Relaxed structures from a DFT study of interstitial H in a stack of monoclinic ZrO2(010) between TiN(001) electrodes

They can include metastable forms and reference structures, such as a clean host or a free molecule. Learned potentials proposed many of the starting structures, and made any amorphous part.

A periodic cell (HN60O112Ti60Zr56, net moment 0.7 μB), relaxed in r2SCAN:
289
Lattice="10.6607 0 0 3.6445 10.1684 0 0.1102 0.0105 29.9772" pbc="T T T"
Ti 9.584 1.475 0.024
Ti 5.541 2.372 0.037
Ti 1.349 3.211 -0.003
N 12.319 5.241 0.047
Ti 10.234 5.71 0.028
Ti 4.443 8.967 0.044
Ti 3.134 0.598 0.081
N 7.562 1.891 0.074
Ti 7.869 3.993 0.103
N 5.834 4.41 0.055
Ti 3.759 4.84 0.053
Ti 6.149 6.497 0.057
Ti 12.615 7.262 0.085
N 10.584 7.779 0.068
Ti 8.514 8.148 0.085
N 6.443 8.642 0.068
Ti 10.847 9.947 0.105
Ti 5.183 0.172 2.115
N 3.106 0.601 2.106
Ti 1.032 1.008 2.063
N 9.632 1.44 2.098
N 5.489 2.296 2.12
Ti 3.409 2.735 2.109
N 1.356 3.126 2.086
Ti 9.963 3.541 2.071
N 7.888 3.984 2.111
N 3.735 4.83 2.119
Ti 12.321 5.242 2.136
N 10.258 5.67 2.116
N 6.125 6.521 2.12
Ti 4.057 6.935 2.138
N 12.648 7.363 2.13
Ti 10.588 7.781 2.145
N 8.511 8.22 2.135
Ti 6.433 8.645 2.143
N 4.367 9.06 2.099
Ti 12.953 9.498 2.07
Ti 7.57 1.868 2.158
Ti 5.805 4.401 2.158
Ti 8.192 6.11 2.152
N 10.893 9.912 2.153
N 5.171 0.175 4.223
Ti 3.092 0.606 4.199
N 1.034 1.019 4.204
Ti 9.638 1.432 4.222
N 7.56 1.865 4.247
Ti 5.483 2.292 4.235
N 3.417 2.712 4.216
Ti 1.342 3.132 4.231
N 9.945 3.554 4.215
Ti 7.882 3.976 4.233
N 5.806 4.402 4.244
Ti 3.735 4.817 4.222
N 12.326 5.25 4.244
Ti 10.259 5.669 4.238
N 8.19 6.098 4.231
Ti 6.124 6.517 4.229
N 4.052 6.946 4.217
Ti 12.637 7.381 4.236
Ti 8.512 8.222 4.233
N 6.435 8.646 4.224
Ti 4.352 9.087 4.221
N 12.96 9.493 4.233
Ti 10.907 9.91 4.247
N 10.574 7.795 4.25
Ti 5.16 0.193 6.318
N 3.094 0.597 6.337
Ti 1.03 1.037 6.339
Ti 7.554 1.849 6.341
Ti 3.413 2.694 6.32
N 1.345 3.141 6.34
N 7.871 3.971 6.344
N 3.731 4.828 6.322
N 10.255 5.677 6.324
Ti 8.193 6.083 6.316
N 6.119 6.527 6.318
Ti 4.043 6.956 6.29
N 12.64 7.379 6.347
N 8.496 8.223 6.329
Ti 6.433 8.648 6.311
N 4.366 9.077 6.324
N 10.886 9.919 6.339
N 9.626 1.443 6.361
N 5.483 2.287 6.364
Ti 9.934 3.556 6.356
Ti 5.797 4.403 6.352
Ti 12.332 5.261 6.374
Ti 10.567 7.806 6.375
Ti 12.968 9.494 6.391
N 5.161 0.175 8.415
Ti 9.639 1.501 8.446
Ti 5.436 2.236 8.45
N 3.403 2.707 8.425
Ti 1.347 3.133 8.399
Ti 7.897 3.946 8.412
Ti 3.723 4.843 8.381
Ti 10.206 5.641 8.367
N 8.189 6.083 8.371
Ti 6.123 6.55 8.381
N 4.05 6.952 8.359
Ti 12.716 7.376 8.394
Ti 8.425 8.248 8.367
Ti 4.43 9.034 8.377
Ti 10.833 9.965 8.371
Ti 3.106 0.617 8.461
N 1.024 1.054 8.462
N 7.54 1.837 8.508
N 9.928 3.569 8.494
N 5.804 4.407 8.477
N 10.546 7.806 8.496
N 6.432 8.636 8.481
N 12.323 5.293 8.551
N 12.994 9.495 8.576
H 10.268 5.729 10.324
O 3.761 4.849 10.422
O 6.185 6.528 10.402
O 4.445 8.949 10.418
O 2.966 0.415 10.45
O 11.794 3.376 10.532
O 7.802 3.733 10.543
O 8.384 8.197 10.505
O 11.038 9.828 10.477
O 5.565 2.409 10.596
O 12.509 7.44 10.644
Zr 10.316 7.915 10.644
O 9.51 1.477 10.669
Zr 5.768 4.567 10.679
Zr 13.259 9.488 10.84
Zr 12.55 5.338 10.857
Zr 6.412 8.493 11.045
Zr 7.265 1.598 11.197
Zr 1.718 1.586 11.441
Zr 9.641 3.747 11.484
O 10.961 5.122 12.49
O 0.731 0.177 12.645
O 5.615 4.72 12.735
O 10.489 7.782 12.703
O 6.195 0.657 12.799
O 2.924 2.323 12.836
O 10.965 2.67 12.751
O 8.427 5.084 12.753
O 2.757 5.256 12.803
O 5.44 7.565 12.77
O 7.08 9.598 12.809
O 12.442 9.853 12.775
O 8.265 2.521 12.87
Zr 4.457 1.182 13.674
Zr 9.95 1.198 13.788
Zr 4.319 6.118 13.767
Zr 9.658 6.243 13.832
Zr 1.521 3.977 14.02
Zr 7.028 4.051 14.064
Zr 10.899 9.292 14.113
Zr 5.617 9.103 14.164
O 5.029 2.866 14.688
O 3.952 7.914 14.816
O 9.302 8.003 14.873
O 10.312 2.829 15.072
O 5.576 5.314 15.246
O 10.921 5.323 15.173
O 0.703 0.282 15.279
O 3.403 0.295 15.252
O 8.706 0.323 15.289
O 2.917 5.288 15.29
O 8.213 5.357 15.278
O 6.045 0.296 15.375
O 2.292 2.846 15.536
O 11.942 7.976 15.53
O 6.618 7.968 15.62
O 7.536 2.896 15.673
Zr 4.08 3.849 16.237
Zr 13.642 9.029 16.268
Zr 8.335 9.065 16.326
Zr 9.323 3.873 16.401
Zr 2.066 1.18 16.768
Zr 7.391 1.164 16.819
Zr 6.676 6.253 16.789
Zr 12.022 6.262 16.751
O 3.85 2.199 17.449
O 3.021 7.337 17.445
O 8.348 7.352 17.489
O 9.109 2.22 17.581
O 5.204 4.849 17.787
O 10.545 4.89 17.782
O 4.293 9.921 17.806
O 2.538 4.853 17.914
O 7.869 4.868 17.94
O 9.615 9.933 17.878
O 12.289 9.926 17.932
O 6.942 9.956 17.916
O 1.135 2.256 18.202
O 11.024 7.327 18.243
O 6.466 2.254 18.265
O 5.679 7.295 18.259
Zr 3.942 6.204 18.903
Zr 9.294 6.247 18.936
Zr 10.098 1.111 18.967
Zr 4.76 1.157 18.973
Zr 6.553 3.983 19.383
Zr 11.899 3.971 19.361
Zr 5.699 9.037 19.361
Zr 11.015 9.063 19.403
O 4.793 2.915 20.052
O 10.151 2.87 20.07
O 3.945 7.954 20.061
O 9.288 7.963 20.121
O 10.654 5.349 20.449
O 2.647 5.379 20.443
O 0.852 0.253 20.465
O 3.504 0.254 20.493
O 6.161 0.277 20.524
O 8.826 0.254 20.529
O 5.316 5.367 20.496
O 7.991 5.369 20.453
O 2.162 2.873 20.806
O 7.432 2.888 20.875
O 6.634 7.988 20.877
O 11.907 7.975 20.895
Zr 9.201 3.919 21.501
Zr 3.868 3.975 21.515
Zr 13.692 8.977 21.514
Zr 8.36 9.023 21.571
Zr 2.111 1.135 21.982
Zr 11.888 6.218 21.987
Zr 6.594 6.254 21.997
Zr 7.392 1.213 22.091
O 3.815 2.284 22.654
O 9.118 2.25 22.706
O 2.866 7.343 22.728
O 8.28 7.351 22.831
O 10.494 4.781 22.948
O 4.232 9.916 22.973
O 9.527 10.058 23.018
O 2.483 4.809 23.092
O 5.154 4.833 23.06
O 7.785 4.836 23.102
O 1.045 2.254 23.305
O 5.48 7.346 23.311
O 6.884 10.096 23.37
O 10.884 7.266 23.476
O 12.134 10.092 23.504
O 6.451 2.331 23.566
Zr 10.164 1.165 24.143
Zr 9.27 5.955 24.126
Zr 3.846 6.2 24.151
Zr 4.729 1.405 24.252
Zr 10.602 9.01 24.54
Zr 12.047 3.801 24.615
Zr 5.545 8.943 24.581
Zr 6.387 4.198 24.7
O 2.743 2.622 25.492
O 10.247 2.627 25.515
O 4.028 7.787 25.492
O 5.626 0.06 25.619
O 0.875 0.285 25.583
O 5.182 2.865 25.646
O 10.647 4.994 25.563
O 5.183 5.525 25.623
O 2.39 5.66 25.601
O 7.958 5.203 25.689
O 9.637 7.386 25.659
O 6.915 8.233 25.798
O 11.956 8.669 25.979
Zr 11.504 6.64 26.541
Zr 7.842 6.955 26.938
Zr 3.766 2.996 27.308
Zr 4.3 6.755 27.294
Zr 10.138 3.639 27.389
Zr 1.276 0.848 27.574
Zr 5.395 0.18 27.721
O 3.311 0.846 27.728
O 9.874 1.337 27.841
O 1.455 3.011 27.834
Zr 12.862 9.452 27.782
O 10.321 5.662 27.92
O 12.914 7.295 27.937
O 4.358 9.026 27.923
O 5.52 2.222 28.031
O 3.839 4.872 27.957
O 6.18 6.589 27.987
O 8.677 8.351 28.047
O 10.991 10.072 28.027
N 10.045 3.57 29.822
N 1.172 0.985 29.864
N 3.531 2.751 29.919
N 4.177 6.938 29.935
N 13.048 9.479 29.923
N 5.28 0.189 29.968
N 8.299 6.107 29.973

A periodic cell (HN60O112Ti60Zr56, net moment 0.6 μB), relaxed in r2SCAN:
289
Lattice="10.6607 0 0 3.6445 10.1684 0 0.1102 0.0105 29.9772" pbc="T T T"
Ti 9.611 1.466 0.02
Ti 5.58 2.362 0.033
N 12.352 5.231 0.04
Ti 10.271 5.698 0.031
N 8.223 6.086 0.018
Ti 4.476 8.95 0.042
Ti 3.17 0.584 0.075
N 7.595 1.882 0.067
Ti 7.904 3.982 0.099
N 5.87 4.401 0.05
Ti 3.794 4.833 0.05
Ti 6.185 6.484 0.057
Ti 12.644 7.252 0.082
N 10.615 7.769 0.067
Ti 8.55 8.134 0.087
N 6.478 8.627 0.066
Ti 10.881 9.933 0.1
Ti 5.221 0.16 2.106
N 3.144 0.587 2.096
Ti 1.07 0.996 2.058
N 9.668 1.428 2.091
N 5.528 2.284 2.112
Ti 3.447 2.719 2.102
N 1.393 3.116 2.076
Ti 9.997 3.532 2.054
N 7.927 3.973 2.114
N 3.773 4.818 2.111
Ti 12.356 5.231 2.128
N 10.294 5.657 2.123
N 6.164 6.508 2.124
Ti 4.094 6.927 2.133
N 12.684 7.351 2.127
Ti 10.621 7.764 2.144
N 8.549 8.205 2.14
Ti 6.475 8.629 2.139
N 4.406 9.047 2.094
Ti 12.99 9.485 2.061
N 10.93 9.898 2.148
Ti 7.61 1.859 2.15
Ti 5.846 4.392 2.15
Ti 8.232 6.095 2.168
N 5.214 0.162 4.213
Ti 3.137 0.591 4.184
N 1.076 1.005 4.186
Ti 9.677 1.423 4.204
N 7.602 1.847 4.236
Ti 5.526 2.277 4.225
N 3.459 2.698 4.195
Ti 1.384 3.123 4.216
N 9.987 3.54 4.226
Ti 7.928 3.959 4.249
N 5.848 4.389 4.24
Ti 3.778 4.808 4.213
N 12.37 5.236 4.239
Ti 6.158 6.503 4.241
N 4.092 6.936 4.21
Ti 12.68 7.363 4.227
Ti 8.556 8.213 4.243
N 6.476 8.634 4.226
Ti 4.39 9.069 4.207
N 13.001 9.478 4.224
Ti 10.952 9.893 4.241
Ti 10.305 5.651 4.253
N 8.233 6.085 4.266
N 10.616 7.78 4.257
Ti 5.207 0.164 6.302
N 3.144 0.582 6.31
Ti 1.076 1.018 6.3
N 9.671 1.423 6.336
Ti 7.601 1.836 6.324
N 5.532 2.271 6.346
Ti 3.463 2.675 6.279
N 1.396 3.121 6.318
N 7.918 3.957 6.332
N 3.783 4.814 6.3
N 10.302 5.659 6.343
Ti 8.24 6.079 6.328
N 6.164 6.518 6.329
Ti 4.09 6.95 6.278
N 12.683 7.364 6.331
N 8.54 8.209 6.346
Ti 6.479 8.638 6.318
N 4.408 9.064 6.311
N 10.931 9.895 6.333
Ti 9.979 3.541 6.404
Ti 5.864 4.397 6.354
Ti 12.364 5.239 6.374
Ti 10.601 7.77 6.386
Ti 13.01 9.483 6.38
Ti 3.788 4.804 8.346
N 5.202 0.166 8.421
Ti 3.142 0.613 8.43
N 1.074 1.032 8.415
Ti 9.681 1.407 8.401
Ti 5.469 2.195 8.424
N 3.467 2.689 8.382
Ti 1.473 3.058 8.37
Ti 7.88 3.815 8.37
Ti 10.37 5.624 8.384
Ti 6.034 6.582 8.36
N 4.098 6.956 8.38
Ti 12.789 7.395 8.386
Ti 8.497 8.368 8.376
Ti 4.459 9.069 8.369
Ti 10.904 9.957 8.377
N 7.58 1.806 8.49
N 5.862 4.396 8.469
N 12.406 5.249 8.502
N 8.271 6.036 8.487
N 10.589 7.774 8.511
N 6.479 8.633 8.511
N 9.977 3.533 8.58
N 13.031 9.489 8.57
H 8.089 6.161 9.485
O 3.039 0.474 10.411
O 3.87 4.814 10.418
O 6.259 6.523 10.402
O 1.374 3.234 10.469
O 7.835 3.706 10.538
O 4.496 9.081 10.457
O 11.045 9.775 10.471
O 5.589 2.387 10.617
O 12.615 7.452 10.64
O 8.442 8.191 10.55
O 9.489 1.458 10.678
Zr 5.852 4.542 10.672
Zr 2.007 5.336 10.696
O 10.461 5.614 10.667
Zr 10.375 7.775 10.668
Zr 9.837 3.6 10.773
Zr 13.251 9.482 10.836
Zr 6.434 8.503 10.996
Zr 7.218 1.514 11.275
Zr 1.811 1.498 11.537
O 10.813 3.06 12.644
O 0.549 0.361 12.707
O 5.48 4.735 12.729
O 6.823 9.783 12.747
O 12.312 9.937 12.722
O 6.041 0.504 12.773
O 2.424 5.293 12.782
O 5.358 7.584 12.755
O 10.577 7.635 12.773
O 8.309 5.195 12.856
O 2.834 2.375 12.999
O 7.98 2.455 13.013
Zr 9.73 1.424 13.691
Zr 4.165 6.118 13.707
Zr 4.424 1.186 13.762
Zr 9.442 6.351 13.93
Zr 6.953 4.117 14.046
Zr 1.479 3.857 14.1
Zr 10.85 9.311 14.072
Zr 5.497 9.105 14.175
O 4.981 2.884 14.717
O 3.798 7.923 14.743
O 9.066 8.146 14.748
O 10.835 5.348 15.043
O 10.329 2.82 15.088
O 8.659 0.37 15.235
O 5.464 5.38 15.225
O 3.346 0.292 15.269
O 2.838 5.267 15.262
O 0.677 0.251 15.351
O 5.993 0.334 15.379
O 8.117 5.412 15.375
O 2.256 2.843 15.62
O 11.806 8.02 15.555
O 7.494 2.952 15.695
O 6.49 8.007 15.655
Zr 4.037 3.874 16.27
Zr 13.573 9.077 16.253
Zr 9.258 3.887 16.408
Zr 8.259 9.111 16.368
Zr 11.972 6.281 16.707
Zr 2.004 1.145 16.801
Zr 7.341 1.195 16.806
Zr 6.603 6.273 16.78
O 2.977 7.342 17.396
O 3.833 2.195 17.456
O 8.314 7.365 17.451
O 9.083 2.236 17.567
O 10.514 4.915 17.729
O 5.168 4.868 17.788
O 4.23 9.919 17.844
O 2.503 4.868 17.9
O 12.236 9.948 17.905
O 6.891 9.956 17.934
O 9.567 9.953 17.879
O 7.837 4.885 17.96
O 1.104 2.255 18.221
O 10.995 7.334 18.24
O 6.446 2.269 18.279
O 5.64 7.308 18.291
Zr 3.891 6.235 18.901
Zr 9.258 6.267 18.929
Zr 10.052 1.125 18.976
Zr 4.728 1.181 18.991
Zr 6.523 4.007 19.395
Zr 11.87 3.983 19.356
Zr 5.647 9.046 19.391
Zr 10.975 9.075 19.396
O 4.762 2.937 20.055
O 10.112 2.895 20.056
O 3.883 7.976 20.063
O 9.236 7.986 20.098
O 2.613 5.395 20.434
O 10.621 5.368 20.426
O 0.806 0.274 20.485
O 3.467 0.271 20.499
O 6.127 0.29 20.528
O 8.783 0.269 20.513
O 5.279 5.39 20.499
O 7.959 5.393 20.459
O 2.128 2.896 20.807
O 7.4 2.908 20.879
O 6.592 8.01 20.897
O 11.859 7.997 20.901
Zr 9.171 3.936 21.5
Zr 3.839 3.995 21.521
Zr 13.642 9.005 21.535
Zr 8.329 9.041 21.582
Zr 2.087 1.15 21.988
Zr 11.862 6.229 21.98
Zr 6.568 6.267 22.004
Zr 7.359 1.228 22.095
O 3.798 2.297 22.649
O 9.096 2.261 22.7
O 2.844 7.351 22.721
O 8.262 7.363 22.825
O 10.477 4.794 22.929
O 4.208 9.929 22.982
O 9.505 10.068 23.02
O 2.462 4.82 23.09
O 5.135 4.844 23.061
O 7.771 4.848 23.099
O 1.025 2.268 23.311
O 5.461 7.36 23.32
O 6.861 10.109 23.367
O 10.867 7.277 23.468
O 12.124 10.092 23.474
O 6.428 2.343 23.565
Zr 10.145 1.183 24.15
Zr 9.264 5.964 24.122
Zr 3.83 6.213 24.154
Zr 4.702 1.426 24.266
Zr 10.593 9.021 24.54
Zr 12.048 3.802 24.628
Zr 5.514 8.963 24.586
Zr 6.381 4.214 24.701
O 2.767 2.61 25.472
O 10.239 2.646 25.516
O 10.645 5.011 25.55
O 4.01 7.793 25.497
O 5.627 0.078 25.616
O 0.845 0.296 25.59
O 5.184 5.548 25.618
O 2.391 5.649 25.604
O 5.191 2.883 25.655
O 7.949 5.23 25.678
O 9.633 7.399 25.652
O 6.897 8.278 25.804
O 11.959 8.674 25.966
Zr 11.508 6.645 26.538
Zr 7.832 6.986 26.914
Zr 3.784 2.987 27.316
Zr 4.317 6.753 27.3
Zr 10.162 3.634 27.407
Zr 1.303 0.835 27.597
Zr 5.421 0.174 27.728
O 3.339 0.835 27.721
O 9.901 1.332 27.841
O 1.488 3.002 27.825
Zr 12.89 9.448 27.77
O 10.358 5.655 27.924
O 12.931 7.293 27.928
O 4.388 9.009 27.919
O 5.545 2.216 28.025
O 3.865 4.866 27.953
O 6.202 6.577 27.988
O 8.704 8.338 28.046
O 11.02 10.06 28.021
N 10.079 3.561 29.816
N 1.207 0.972 29.857
N 3.564 2.742 29.912
N 4.21 6.925 29.929
N 13.08 9.469 29.913
N 5.314 0.177 29.964
Ti 1.492 3.218 29.971

A periodic cell (HN60O112Ti60Zr56, net moment 0.6 μB), relaxed in r2SCAN:
289
Lattice="10.6607 0 0 3.6445 10.1684 0 0.1102 0.0105 29.9772" pbc="T T T"
Ti 9.614 1.457 0.02
Ti 5.582 2.36 0.032
N 12.356 5.228 0.045
Ti 10.273 5.696 0.029
N 8.225 6.082 0.004
Ti 4.481 8.949 0.043
Ti 3.17 0.582 0.076
N 7.598 1.878 0.065
Ti 7.906 3.981 0.099
N 5.87 4.399 0.05
Ti 3.795 4.829 0.05
Ti 6.185 6.482 0.057
Ti 12.647 7.25 0.084
N 10.619 7.766 0.062
Ti 8.551 8.129 0.086
N 6.479 8.625 0.065
Ti 10.882 9.931 0.1
Ti 5.223 0.159 2.107
N 3.145 0.584 2.099
Ti 1.071 0.992 2.054
N 9.671 1.424 2.093
N 5.529 2.281 2.11
Ti 3.449 2.719 2.103
N 1.395 3.113 2.08
Ti 9.999 3.527 2.053
N 7.929 3.969 2.109
N 3.775 4.817 2.117
Ti 12.363 5.229 2.132
N 10.299 5.653 2.117
N 6.163 6.506 2.123
Ti 4.094 6.923 2.145
N 12.689 7.347 2.133
Ti 10.628 7.763 2.139
N 8.551 8.203 2.134
Ti 6.473 8.626 2.137
N 4.407 9.043 2.099
Ti 12.993 9.479 2.061
N 10.933 9.895 2.144
Ti 7.611 1.852 2.152
Ti 5.843 4.389 2.151
Ti 8.233 6.092 2.158
N 5.218 0.157 4.212
Ti 3.14 0.583 4.191
N 1.078 1.004 4.187
Ti 9.68 1.422 4.204
N 7.604 1.846 4.233
Ti 5.531 2.269 4.219
N 3.462 2.694 4.195
Ti 1.379 3.118 4.227
N 9.988 3.537 4.223
Ti 7.938 3.953 4.228
N 5.854 4.384 4.237
Ti 3.773 4.808 4.227
N 12.369 5.233 4.244
Ti 10.308 5.645 4.241
N 8.239 6.079 4.229
Ti 6.171 6.505 4.239
N 4.097 6.931 4.246
Ti 12.681 7.359 4.237
Ti 8.553 8.21 4.226
N 6.481 8.629 4.229
Ti 4.4 9.065 4.225
N 13.002 9.476 4.227
Ti 10.948 9.891 4.233
N 10.615 7.777 4.251
Ti 5.213 0.167 6.298
N 3.147 0.576 6.313
Ti 1.074 1.008 6.306
N 9.671 1.423 6.336
Ti 7.596 1.824 6.314
N 5.534 2.264 6.343
Ti 3.469 2.678 6.282
N 1.394 3.119 6.32
N 7.922 3.953 6.318
Ti 5.855 4.385 6.349
N 3.787 4.81 6.316
N 10.309 5.656 6.339
Ti 8.243 6.075 6.299
N 6.171 6.512 6.324
Ti 4.095 6.942 6.304
N 12.691 7.359 6.336
N 8.546 8.206 6.33
Ti 6.474 8.627 6.323
N 4.413 9.06 6.325
N 10.93 9.894 6.333
Ti 9.98 3.535 6.399
Ti 12.39 5.248 6.378
Ti 10.627 7.781 6.385
Ti 13.009 9.476 6.387
Ti 3.805 4.671 8.342
N 5.211 0.156 8.4
Ti 3.179 0.628 8.427
N 1.075 1.029 8.433
Ti 9.649 1.43 8.402
Ti 5.504 2.212 8.427
N 3.472 2.676 8.402
Ti 1.437 3.032 8.37
Ti 7.896 3.927 8.372
Ti 10.222 5.648 8.39
N 8.246 6.064 8.407
Ti 6.313 6.503 8.361
N 4.079 6.955 8.445
Ti 12.645 7.427 8.382
Ti 8.518 8.239 8.382
Ti 4.481 9.185 8.36
Ti 10.869 9.936 8.379
N 7.579 1.813 8.472
N 5.857 4.387 8.473
N 12.402 5.259 8.498
N 10.588 7.782 8.516
N 6.479 8.623 8.501
N 9.98 3.534 8.579
N 13.031 9.491 8.569
H 4.24 6.952 9.453
O 3.026 0.47 10.407
O 3.875 4.843 10.402
O 6.191 6.54 10.4
O 4.48 9.032 10.436
O 1.374 3.233 10.471
O 7.829 3.703 10.546
O 11.041 9.772 10.471
O 5.587 2.391 10.615
O 12.612 7.45 10.633
O 8.44 8.2 10.578
O 9.471 1.46 10.671
Zr 5.872 4.553 10.687
Zr 1.995 5.323 10.674
O 10.46 5.612 10.676
Zr 10.365 7.764 10.691
Zr 9.829 3.601 10.767
Zr 13.248 9.488 10.838
Zr 6.447 8.511 10.986
Zr 7.213 1.512 11.276
Zr 1.82 1.505 11.552
O 10.812 3.058 12.644
O 0.53 0.356 12.674
O 5.468 4.732 12.73
O 6.806 9.809 12.747
O 12.302 9.94 12.722
O 6.034 0.506 12.777
O 2.418 5.294 12.773
O 5.363 7.584 12.763
O 10.575 7.634 12.785
O 8.287 5.202 12.862
O 2.838 2.387 13.008
O 7.976 2.455 13.017
Zr 9.726 1.426 13.687
Zr 4.155 6.121 13.705
Zr 4.422 1.188 13.772
Zr 9.426 6.354 13.934
Zr 1.472 3.866 14.1
Zr 6.943 4.117 14.054
Zr 10.844 9.314 14.076
Zr 5.496 9.101 14.176
O 4.98 2.888 14.724
O 3.788 7.928 14.739
O 9.054 8.152 14.746
O 10.826 5.353 15.044
O 10.321 2.823 15.086
O 8.654 0.373 15.235
O 5.456 5.385 15.225
O 0.672 0.256 15.337
O 3.343 0.292 15.274
O 2.83 5.272 15.26
O 5.988 0.337 15.383
O 8.11 5.413 15.381
O 2.249 2.849 15.62
O 11.798 8.024 15.559
O 7.489 2.954 15.698
O 6.482 8.009 15.659
Zr 13.568 9.081 16.25
Zr 4.029 3.88 16.273
Zr 9.255 3.889 16.41
Zr 8.254 9.113 16.373
Zr 11.966 6.285 16.708
Zr 1.999 1.149 16.798
Zr 7.337 1.197 16.809
Zr 6.598 6.274 16.782
O 2.973 7.345 17.394
O 3.827 2.198 17.456
O 8.31 7.366 17.452
O 9.079 2.237 17.569
O 10.511 4.917 17.73
O 5.164 4.87 17.789
O 4.226 9.923 17.837
O 2.499 4.871 17.898
O 6.887 9.959 17.935
O 9.563 9.955 17.882
O 12.232 9.95 17.906
O 7.832 4.887 17.963
O 1.1 2.257 18.22
O 10.991 7.336 18.242
O 6.442 2.271 18.28
O 5.636 7.31 18.293
Zr 3.887 6.239 18.901
Zr 9.254 6.268 18.93
Zr 10.05 1.126 18.976
Zr 4.723 1.184 18.991
Zr 6.52 4.009 19.396
Zr 11.867 3.985 19.355
Zr 5.644 9.048 19.391
Zr 10.972 9.077 19.397
O 4.758 2.939 20.055
O 10.109 2.896 20.056
O 3.878 7.98 20.062
O 9.233 7.988 20.099
O 2.61 5.397 20.433
O 10.619 5.369 20.426
O 0.803 0.276 20.483
O 3.465 0.273 20.499
O 6.124 0.292 20.529
O 8.78 0.272 20.513
O 5.275 5.393 20.499
O 7.957 5.395 20.461
O 2.125 2.898 20.807
O 7.397 2.909 20.88
O 6.589 8.012 20.897
O 11.855 7.999 20.903
Zr 9.169 3.937 21.501
Zr 3.837 3.998 21.521
Zr 13.639 9.007 21.535
Zr 8.327 9.043 21.583
Zr 2.086 1.152 21.986
Zr 11.859 6.231 21.979
Zr 6.567 6.269 22.004
Zr 7.358 1.229 22.094
O 3.796 2.299 22.649
O 9.094 2.262 22.701
O 2.842 7.353 22.72
O 8.26 7.364 22.826
O 10.475 4.795 22.929
O 4.208 9.93 22.98
O 9.505 10.069 23.021
O 2.46 4.823 23.09
O 5.134 4.846 23.06
O 7.769 4.849 23.101
O 1.023 2.269 23.311
O 5.46 7.361 23.319
O 6.861 10.11 23.366
O 10.866 7.277 23.469
O 12.124 10.091 23.474
O 6.427 2.344 23.566
Zr 10.144 1.183 24.149
Zr 9.263 5.965 24.123
Zr 3.829 6.214 24.152
Zr 4.702 1.427 24.265
Zr 10.593 9.021 24.54
Zr 12.049 3.802 24.626
Zr 5.513 8.965 24.584
Zr 6.38 4.215 24.701
O 2.766 2.612 25.472
O 10.238 2.647 25.515
O 10.645 5.011 25.547
O 4.008 7.795 25.495
O 5.627 0.079 25.615
O 0.844 0.296 25.591
O 5.183 5.549 25.617
O 2.392 5.65 25.606
O 5.19 2.884 25.654
O 7.947 5.23 25.68
O 9.632 7.399 25.653
O 6.895 8.28 25.805
O 11.958 8.673 25.966
Zr 11.508 6.645 26.538
Zr 7.828 6.987 26.915
Zr 3.784 2.986 27.314
Zr 4.314 6.751 27.294
Zr 10.165 3.632 27.403
Zr 1.304 0.832 27.601
Zr 5.421 0.174 27.726
O 3.34 0.835 27.72
O 9.901 1.33 27.841
O 1.489 2.999 27.826
Zr 12.89 9.445 27.772
O 10.367 5.649 27.925
O 12.933 7.289 27.929
O 4.388 9.004 27.922
O 5.545 2.214 28.025
O 3.866 4.865 27.956
O 6.197 6.578 27.988
O 8.703 8.338 28.044
O 11.02 10.058 28.021
N 10.083 3.556 29.818
N 1.208 0.968 29.859
N 3.566 2.739 29.915
N 4.211 6.923 29.944
N 13.083 9.465 29.915
N 5.315 0.176 29.964
Ti 1.495 3.213 29.971
